Relaxed surfaces of NdAsO4 (P21/c)

Miller indices refer to the conventional cell with roughly a = 6.8 Å, b = 7.2 Å, c = 8.4 Å, beta = 126.2°. A slab's termination, or an adsorbate's site, needn't be the most stable one. Unless it was free, the lattice is the bulk crystal's, which may come from another functional.

A (011) slab (12 As, 12 Nd and 48 O atoms), relaxed in r2SCAN:
72
Lattice="6.6905 0 0 1.7778 9.7801 0 0 0 31.1062" pbc="T T F"
O 4.327 2.155 7.764
O 6.676 3.734 8.607
As 5.514 2.531 8.89
Nd 2.247 2.409 9.002
O 6.59 1.263 9.323
O 4.556 6.142 9.404
O 2.44 0.094 9.646
O 2.158 4.666 9.651
O 4.494 3.058 10.152
O 6.499 8.171 10.151
Nd 6.671 5.695 10.304
As 3.245 5.77 10.348
O 2.088 7.006 10.563
As 5.3 9.203 10.765
Nd 1.901 9.336 11.001
O 2.18 2.266 11.317
O 4.545 0.541 11.529
O 4.194 8.482 11.836
O 6.626 3.835 11.934
O 3.781 5.269 11.88
As 1.065 2.724 12.497
Nd 4.344 2.829 12.486
O 6.364 6.513 12.574
O 6.84 1.341 12.852
O 1.649 8.405 13.305
O 2.159 3.219 13.667
Nd 4.095 6.97 13.718
As 7.373 7.096 13.785
O 4.296 1.197 14.358
O 4.439 4.597 14.404
O 1.828 6.017 14.392
O 3.847 9.23 14.674
O 6.234 7.634 14.907
O 6.476 2.946 15.1
Nd 6.551 0.498 15.198
As 3.126 0.548 15.386
As 5.343 4.039 15.721
Nd 1.917 4.089 15.908
O 1.992 1.641 16.007
O 4.012 6.732 16.199
O 6.399 5.137 16.433
O 4.173 3.39 16.748
O 1.728 8.349 16.714
O 5.807 9.77 16.702
As 2.873 7.27 17.321
O 6.309 1.368 17.439
Nd 6.152 7.397 17.388
O 1.907 5.961 17.801
O 1.629 3.245 18.255
O 3.882 7.854 18.532
Nd 4.124 1.758 18.62
As 0.713 1.862 18.609
O 1.842 0.752 19.172
O 6.465 9.098 19.226
O 6.052 5.884 19.271
O 3.923 4.046 19.578
O 6.288 2.32 19.79
Nd 1.654 5.031 20.105
As 4.947 5.163 20.341
O 1.468 7.36 20.544
As 7.001 8.597 20.759
Nd 3.576 8.672 20.802
O 3.974 1.529 20.954
O 3.747 6.196 20.955
O 6.028 4.493 21.46
O 8.088 9.701 21.456
O 5.69 8.225 21.702
O 1.879 3.324 21.784
Nd 6.221 2.178 22.104
As 2.955 2.055 22.217
O 1.792 0.852 22.499
O 4.141 2.432 23.342

A (010) slab (8 As, 8 Nd and 32 O atoms), relaxed in r2SCAN:
48
Lattice="6.6905 0 0 1.7778 6.6975 0 0 0 29.8293" pbc="T T F"
O 6.103 1.634 7.927
O 1.975 0.3 8.322
As 0.803 1.407 8.839
Nd 3.996 1.476 8.961
O 1.811 2.772 9.032
O 4.127 3.928 9.184
O 6.292 5.858 9.493
As 5.263 4.689 10.173
O 0.24 0.749 10.319
Nd 1.932 4.87 10.284
O 6.428 3.612 10.743
O 4.182 1.567 11.315
O 4.232 5.251 11.403
O 2.021 3.227 12.023
Nd 6.495 1.894 12.434
O 8.232 5.954 12.435
As 3.089 2.022 12.525
O 1.993 0.857 13.026
O 6.327 4.096 13.547
O 4.093 2.654 13.729
Nd 4.12 5.253 13.834
As 7.368 5.392 13.778
O 6.223 6.603 14.102
O 6.584 1.57 14.905
O 1.884 5.127 14.924
O 2.245 0.095 15.728
Nd 4.349 1.444 15.995
As 1.101 1.305 16.052
O 4.376 4.043 16.1
O 2.141 2.601 16.282
O 6.475 5.841 16.803
As 5.38 4.675 17.304
O 0.237 0.743 17.394
Nd 1.973 4.803 17.396
O 6.447 3.471 17.807
O 4.236 1.447 18.427
O 4.286 5.131 18.515
O 2.041 3.086 19.087
Nd 6.536 1.827 19.546
O 8.229 5.948 19.511
As 3.205 2.008 19.656
O 2.177 0.839 20.336
O 4.341 2.769 20.645
O 6.657 3.925 20.797
Nd 4.473 5.221 20.868
As 7.666 5.29 20.99
O 6.493 6.398 21.508
O 2.365 5.064 21.902

A (001) slab (8 As, 8 Nd and 32 O atoms), relaxed in r2SCAN:
48
Lattice="6.6905 0 0 0 7.127 0 0 0 28.6631" pbc="T T F"
O 0.753 2.547 7.822
O 0.255 5.804 8.421
O 4.999 1.061 8.525
As 6.134 2.289 8.852
O 4.999 3.568 9.044
Nd 2.711 2.339 9.19
O 2.614 7.116 9.315
As 1.424 5.932 9.585
Nd 4.87 5.953 9.602
O 2.48 4.62 9.864
O 0.369 1.964 10.261
O 0.55 6.119 11.036
O 4.796 0.546 11.287
O 2.736 2.355 11.661
O 4.541 4.903 11.741
As 3.658 1.119 12.393
Nd 0.232 1.042 12.463
O 0.094 3.522 12.765
Nd 2.296 4.645 12.842
O 2.508 7.098 12.82
As 5.582 4.674 13.049
O 4.715 1.655 13.58
O 6.431 6.025 13.607
O 4.433 4.354 14.251
O 2.257 2.773 14.412
O 0.259 1.102 15.056
O 1.976 5.472 15.083
As 1.108 2.453 15.614
O 4.182 0.029 15.843
Nd 4.395 2.482 15.821
O 6.597 3.605 15.898
Nd 6.459 6.085 16.2
As 3.032 6.008 16.27
O 2.15 2.224 16.922
O 3.955 4.772 17.003
O 1.894 6.581 17.376
O 6.14 1.008 17.628
O 6.321 5.163 18.402
O 4.211 2.507 18.8
Nd 1.821 1.174 19.061
As 5.266 1.195 19.078
O 4.076 0.011 19.348
Nd 3.98 4.788 19.473
O 1.691 3.559 19.62
As 0.556 4.838 19.811
O 1.691 6.066 20.139
O 6.436 1.323 20.242
O 5.937 4.58 20.841

A (021) slab (16 As, 16 Nd and 64 O atoms), relaxed in r2SCAN:
96
Lattice="6.6905 0 0 -3.1348 15.173 0 0 0 28.588" pbc="T T F"
O -0.884 13.868 8.001
O 2.154 1.697 8.501
O -0.588 6.378 8.517
O 1.75 8.131 8.817
O -0.392 2.996 8.875
O -0.331 10.601 8.897
O 1.666 12.703 8.922
O 4.582 0.042 9.106
As 0.401 13.842 9.074
Nd -2.857 14.05 9.393
As 0.991 2.331 9.544
As 0.598 7.075 9.48
Nd 4.025 6.962 9.633
O 3.96 9.275 9.561
Nd 4.183 2.28 9.672
Nd 1.797 10.442 9.866
As -1.613 10.496 9.936
O 3.942 11.768 9.873
O 1.691 6.054 10.315
O 0.373 1.032 10.502
O 2.053 3.27 10.493
O -0.435 7.92 10.544
O -0.496 13.682 10.525
O 4.331 4.793 10.791
O -1.061 10.459 11.536
O 4.194 1.391 11.835
O 1.463 11.846 11.792
O 3.409 13.926 11.769
O 3.976 7.38 11.912
O -0.354 3.378 11.997
O 1.769 9.134 11.953
As 5.24 4.643 12.223
Nd 1.807 4.748 12.365
O -0.384 5.89 12.61
Nd -0.779 12.684 12.666
As 2.478 12.841 12.682
Nd -0.182 1.13 12.927
As 2.865 8.238 12.864
Nd -0.517 8.366 12.86
O -1.128 15.094 12.95
As 3.06 1.216 13.085
O 1.927 2.46 13.225
O 4.064 4.362 13.399
O 1.338 13.766 13.519
O 1.879 7.111 13.647
O 3.644 12.036 13.591
O 3.958 9.082 13.819
O -0.479 10.613 14.124
O 4.035 1.213 14.464
O -0.403 2.743 14.769
O 1.676 4.714 14.941
O 3.468 14.963 14.997
O -0.917 13.232 15.069
O -0.509 7.463 15.189
O 1.628 9.365 15.363
As 0.496 10.609 15.503
O 1.549 11.904 15.638
Nd 4.072 3.46 15.728
As 0.691 3.587 15.724
Nd 3.737 10.695 15.661
As -2.057 14.157 15.906
Nd 1.199 14.314 15.922
O 3.94 5.935 15.978
Nd 1.749 7.077 16.223
As 5.006 7.182 16.365
O 1.786 2.691 16.635
O 3.909 8.448 16.591
O -0.421 4.445 16.676
O -0.638 10.434 16.753
O 3.702 13.072 16.819
O -1.042 15.153 16.796
O 4.616 1.367 17.052
O -0.775 7.032 17.797
O 3.991 3.905 18.044
O 1.503 8.555 18.095
O 3.182 10.793 18.086
O 0.916 13.316 18.063
O 1.865 5.771 18.273
O 6.304 0.058 18.715
As 5.169 1.329 18.652
Nd 1.759 1.383 18.722
Nd -0.628 9.546 18.916
O -0.405 2.551 19.027
Nd -0.469 4.864 18.955
As 2.565 9.495 19.044
As 2.957 4.751 19.108
Nd 3.278 12.948 19.195
O -1.026 11.784 19.482
As 0.02 13.156 19.514
O 3.887 1.224 19.691
O 3.948 8.829 19.713
O -1.245 14.295 19.666
O 1.806 3.694 19.771
O 4.143 5.448 20.071
O 1.402 10.128 20.087
O 1.305 13.131 20.587

A (011) slab (20 As, 20 Nd and 80 O atoms), relaxed in r2SCAN with the first 48 atoms held:
120
Lattice="6.6905 0 0 1.7778 9.7801 0 0 0 40.8675" pbc="T T F"
As 5.342 4.04 15.726
Nd 1.922 4.086 15.879
O 1.997 1.653 15.982
O 4.015 6.716 16.165
O 6.407 5.159 16.392
O 4.051 0.017 16.697
O 1.726 8.334 16.737
O 4.182 3.404 16.775
As 2.886 7.247 17.307
Nd 6.156 7.397 17.362
O 6.296 1.33 17.521
O 1.961 5.901 17.754
O 1.595 3.272 18.232
O 3.951 7.843 18.466
Nd 4.09 1.776 18.625
As 0.67 1.926 18.679
O 1.83 0.839 19.25
O 6.064 5.77 19.212
O 6.195 9.156 19.29
O 3.839 4.014 19.594
O 6.231 2.457 19.822
O 1.559 7.52 20.005
Nd 1.633 5.087 20.108
As 4.904 5.133 20.261
As 7.12 8.627 20.606
Nd 3.7 8.672 20.759
O 3.774 6.24 20.862
O 4.015 1.523 21.046
O 8.185 9.746 21.273
O 1.726 3.14 21.618
O 5.829 4.603 21.577
O 5.96 7.99 21.656
As 2.886 2.054 22.188
Nd 6.156 2.204 22.243
O 1.383 5.917 22.402
O 1.961 0.707 22.635
O 3.373 7.859 23.113
O 3.951 2.65 23.346
Nd 5.868 6.362 23.505
As 2.448 6.513 23.56
O 6.064 0.576 24.092
O 3.607 5.426 24.13
O 6.195 3.963 24.171
O 5.617 8.6 24.475
O 1.318 7.044 24.702
O 1.559 2.326 24.886
Nd 3.411 9.674 24.989
As 6.682 9.719 25.142
O 4.32 2.153 7.753
O 6.665 3.735 8.603
As 5.504 2.529 8.881
Nd 2.238 2.406 8.993
O 6.582 1.262 9.315
O 4.544 6.143 9.396
O 2.436 0.087 9.629
O 2.146 4.662 9.655
O 4.479 3.053 10.142
O 6.494 8.166 10.146
Nd 6.658 5.693 10.303
As 3.236 5.767 10.345
O 2.08 7.003 10.567
As 5.294 9.201 10.753
Nd 1.898 9.337 10.998
O 2.159 2.242 11.304
O 4.541 0.54 11.512
O 4.19 8.489 11.831
O 6.611 3.828 11.924
O 3.787 5.267 11.873
As 1.05 2.715 12.484
Nd 4.333 2.819 12.475
O 6.359 6.518 12.575
O 6.823 1.341 12.862
O 1.65 8.417 13.301
O 2.15 3.225 13.641
Nd 4.097 6.967 13.712
As 7.377 7.107 13.777
O 4.296 1.191 14.343
O 4.431 4.57 14.402
O 1.831 6.023 14.372
O 3.843 9.221 14.692
O 6.245 7.654 14.904
O 6.475 2.93 15.137
Nd 6.546 0.501 15.234
As 3.128 0.55 15.378
As 7.118 3.429 25.49
Nd 3.701 3.479 25.634
O 3.771 1.05 25.73
O 5.779 6.106 25.963
O 1.49 4.539 26.176
O 5.951 2.788 26.524
O 3.503 7.737 26.496
O 7.593 9.19 26.466
As 4.647 6.653 27.09
O 1.405 0.755 27.226
Nd 1.237 6.792 27.155
O 3.683 5.343 27.567
O 3.423 2.638 28.006
O 5.665 7.242 28.292
Nd 5.913 1.161 28.392
As 2.505 1.264 28.383
O 3.635 0.152 28.943
O 1.143 5.271 29.036
O 1.547 8.493 28.995
O 5.705 3.439 29.355
O 1.397 1.738 29.564
Nd 3.436 4.423 29.87
As 6.73 4.558 30.114
O 3.254 6.756 30.3
As 2.097 7.992 30.522
Nd 5.366 8.066 30.565
O 5.767 0.927 30.726
O 5.53 5.594 30.722
O 1.12 3.893 31.238
O 3.187 9.098 31.213
O 7.48 7.617 31.471
O 3.665 2.718 31.553
Nd 1.318 1.573 31.874
As 4.742 1.451 31.986
O 3.582 0.244 32.265
O 5.927 1.827 33.114
